Relaxed point defects in ZnInAlO4 (Cmcm)

Each is one defect in a periodic cell, named by the atoms that it adds and removes. Nearby atoms may have rearranged, and its site needn't be the most stable one. Unless it was free, the lattice is the bulk crystal's, which may come from another functional.

One interstitial F atom (Al12FIn12O48Zn12, charge -1), loosely relaxed in r2SCAN:
85
Lattice="8.6564 -4.3984 0 0 8.7968 6.3475 0 -8.7968 6.3475" pbc="T T T"
O 4.409 -4.286 1.584
O 7.117 -4.266 1.584
Al 5.752 -3.09 1.583
Zn 2.875 -1.361 1.583
O 1.548 0.197 1.583
O 8.65 -6.503 3.034
O 5.698 -2.132 3.032
In 2.888 -4.399 3.168
In 0.028 0.027 3.157
In 5.766 -0.033 3.179
O 2.566 2.246 3.159
O 5.772 -6.679 3.289
O 2.867 -2.278 3.265
O 8.485 -2.272 3.319
O 7.309 -8.92 4.748
Zn 2.864 -7.369 4.7
Al 5.799 -5.725 4.742
O 1.349 -4.519 4.732
Al 2.862 -1.317 4.714
O 1.505 -0.138 4.746
O 4.434 4.248 4.747
Zn 0.013 5.856 4.741
Al 0.004 -5.713 4.756
O 4.433 -4.548 4.767
O 7.145 -4.534 4.759
Zn 5.807 -2.96 4.754
Zn 0.012 -2.941 4.768
O 4.23 -0.14 4.766
O 7.309 -0.123 4.768
Zn 2.863 1.428 4.818
Al 0.005 3.084 4.762
Al 5.799 3.07 4.774
O 1.349 4.279 4.783
O 5.861 -6.74 6.136
O 2.753 -2.294 6.118
O 8.485 -11.069 6.198
O 0.051 2.111 6.212
O 5.773 2.118 6.227
O 2.867 6.519 6.249
In 5.766 -8.828 6.337
In 0.03 -0.008 6.342
In 5.789 0.013 6.336
In 2.888 4.398 6.345
In 0.027 -8.77 6.358
O 2.568 -6.55 6.357
In 2.909 -4.429 6.35
O 5.698 -10.928 6.482
O 8.602 -6.52 6.51
O 5.882 -2.086 6.451
O 2.919 2.269 6.521
O 8.652 2.293 6.477
O 7.288 -8.662 7.931
O 4.241 -8.631 7.931
Al 2.966 -7.313 7.932
Zn 6.19 -6.069 7.932
Zn 0.016 -5.88 7.933
F 4.208 -5.947 7.935
O 1.345 -4.323 7.931
O 7.071 -4.281 7.93
O 4.142 -3.602 7.93
Al 0.039 -3.122 7.93
Al 5.781 -3.016 7.93
Zn 3.082 -1.668 7.931
O 1.52 0.098 7.932
O 4.252 0.057 7.931
O 7.315 0.139 7.931
Al 2.89 1.247 7.932
Zn 0.03 2.96 7.933
Zn 5.769 2.959 7.932
O 1.36 4.531 7.93
Al 0.011 5.727 7.93
O 8.601 -6.518 9.349
O 2.918 2.268 9.344
O 5.881 -2.088 9.41
In 2.909 -4.43 9.511
In 0.029 -0.007 9.519
In 5.789 0.013 9.525
O 5.863 -6.742 9.727
O 2.754 -2.294 9.743
O 0.051 2.11 9.653
O 7.144 -4.533 11.103
Zn 5.806 -2.96 11.108
Al 2.862 -1.316 11.148
O 1.504 -0.139 11.115
O 4.231 -0.141 11.096

One interstitial F atom (Al12FIn12O48Zn12, charge +1), loosely relaxed in r2SCAN:
85
Lattice="8.6564 -4.3984 0 0 8.7968 6.3475 0 -8.7968 6.3475" pbc="T T T"
In 8.644 -4.394 0.009
O 4.389 -4.268 1.59
O 7.113 -4.263 1.611
Al 5.751 -3.084 1.559
Zn 2.877 -1.442 1.583
O 1.51 0.133 1.596
O 8.654 -6.533 3.05
O 5.747 -2.104 3.008
O 2.864 2.277 3.038
In 2.898 -4.375 3.199
In 0.007 -0.03 3.171
In 5.721 0.009 3.179
O 5.758 -6.683 3.338
O 2.872 -2.265 3.312
O 8.596 -2.308 3.375
Zn 5.934 -3.028 4.636
Al 8.62 -1.231 4.715
Al 8.649 -10.135 4.807
O 7.288 -8.958 4.763
Zn 2.873 -7.356 4.752
Al 5.764 -5.742 4.8
O 1.359 -4.566 4.757
O 7.174 -4.603 4.789
O 4.471 -4.462 4.796
Zn 0.012 -3.003 4.755
Al 2.832 -1.324 4.773
O 4.229 -0.166 4.823
O 1.498 -0.098 4.784
O 7.265 -0.074 4.771
Zn 2.892 1.452 4.757
Al 5.747 3.103 4.772
O 1.332 4.277 4.776
O 4.387 4.282 4.766
Zn 0.009 5.895 4.771
O 5.699 -6.708 6.235
O 2.565 -2.302 6.187
O 5.648 2.17 6.24
O 2.822 6.516 6.21
O 8.621 -11.089 6.256
O 8.39 -2.26 6.266
O 6.888 -2.228 6.344
In 5.768 -8.814 6.355
In 2.872 -4.4 6.364
In 0.026 -0.187 6.383
In 5.768 0.079 6.363
In 2.883 4.412 6.352
O 5.724 -10.93 6.454
O 8.507 -6.636 6.495
O 2.853 -6.515 6.473
O 2.631 2.286 6.475
O 8.58 2.292 6.495
F 4.87 -2.021 6.832
O 4.221 -8.672 7.94
Al 2.871 -7.477 7.924
O 4.451 -4.295 7.924
O 7.154 -4.33 7.935
Al 5.835 -3.095 7.897
Zn 2.899 -1.456 7.91
O 1.498 0.13 7.93
O 7.283 0.125 7.93
O 4.228 0.202 7.935
Al 2.844 1.334 7.937
Al 8.636 1.329 7.936
O 1.34 4.543 7.939
Zn 8.644 -10.281 7.979
O 7.272 -8.724 7.978
Al 8.634 -7.549 7.962
Zn 5.761 -5.877 7.953
O 1.344 -4.319 7.973
Zn 5.765 2.967 7.98
Zn 0.064 3.025 8.108
O 5.844 -2.119 9.341
O 0.007 -2.141 9.38
O 2.867 2.308 9.381
In 2.904 -4.395 9.514
In 8.646 -4.432 9.538
In 5.744 -0.003 9.542
O 2.911 -2.278 9.645
O 5.747 -6.685 9.689
O 0.01 2.07 9.72
O 7.114 -4.532 11.116
Zn 5.777 -2.94 11.067
Al 2.878 -1.321 11.104
O 1.514 -0.142 11.113
O 4.231 -0.138 11.11

One interstitial F atom (Al12FIn12O48Zn12, atomic moments summing to 0.9 μB), loosely relaxed in r2SCAN:
85
Lattice="8.6564 -4.3984 0 0 8.7968 6.3475 0 -8.7968 6.3475" pbc="T T T"
In 8.653 -4.402 0.003
O 4.4 -4.285 1.58
O 7.119 -4.283 1.59
Al 5.76 -3.103 1.557
Zn 2.886 -1.444 1.557
O 1.52 0.129 1.589
O 5.754 -2.118 2.994
O 0.02 -2.141 3.075
O 2.869 2.264 3.054
In 2.886 -4.379 3.184
In 0.001 -0.027 3.163
In 5.745 -0.009 3.187
O 5.771 -6.669 3.325
O 2.886 -2.27 3.277
O 8.604 -2.3 3.347
Zn 5.9 -3.002 4.656
Al 2.816 -1.336 4.74
Al 8.644 -10.124 4.779
O 7.297 -8.932 4.777
Zn 2.877 -7.354 4.766
Al 5.765 -5.728 4.781
O 1.355 -4.564 4.756
O 7.162 -4.588 4.76
O 4.45 -4.468 4.786
Zn 0.061 -2.962 4.816
Al 8.645 -1.285 4.755
O 4.239 -0.216 4.824
O 1.508 -0.095 4.755
O 7.292 -0.101 4.767
Zn 2.9 1.431 4.776
Al 5.761 3.076 4.761
O 1.351 4.275 4.756
O 4.406 4.266 4.762
Zn 0.003 5.861 4.788
O 2.472 -2.332 6.119
O 8.619 -11.086 6.232
O 5.684 -6.702 6.214
O 0.056 2.132 6.242
O 5.731 2.111 6.205
O 2.854 6.511 6.191
O 6.528 -2.224 6.342
In 2.876 4.405 6.346
In 5.77 -8.809 6.354
In 8.648 -4.453 6.365
In 2.873 -4.402 6.361
In 5.768 -0.01 6.385
O 5.737 -10.929 6.464
O 2.84 -6.518 6.488
O 8.48 -6.541 6.534
O 2.795 2.291 6.481
O 8.635 2.282 6.514
F 4.579 -1.968 7.135
O 4.23 -8.672 7.943
Al 2.88 -7.48 7.937
Zn 5.791 -5.872 7.936
O 4.442 -4.334 7.922
Al 5.781 -3.064 7.895
Zn 2.771 -1.451 7.896
O 1.521 0.145 7.934
O 7.295 0.125 7.947
Zn 5.75 2.924 7.938
O 1.351 4.529 7.938
Zn 8.645 -10.265 7.961
O 7.277 -8.703 7.965
Al 8.628 -7.513 7.966
O 1.336 -4.293 7.962
O 7.131 -4.299 7.951
O 4.271 0.281 7.974
Al 8.652 1.315 7.961
Al 2.873 1.354 7.954
Zn 0.002 2.972 8.003
O 0.008 -2.131 9.403
O 5.87 -2.126 9.383
O 2.867 2.313 9.407
In 2.905 -4.403 9.512
In 8.637 -4.412 9.529
In 5.754 0.001 9.545
O 2.896 -2.281 9.635
O 5.755 -6.699 9.669
O 0.022 2.093 9.687
O 7.125 -4.549 11.121
Zn 5.788 -2.96 11.088
Al 2.879 -1.321 11.088
O 1.518 -0.138 11.104
O 4.23 -0.137 11.116
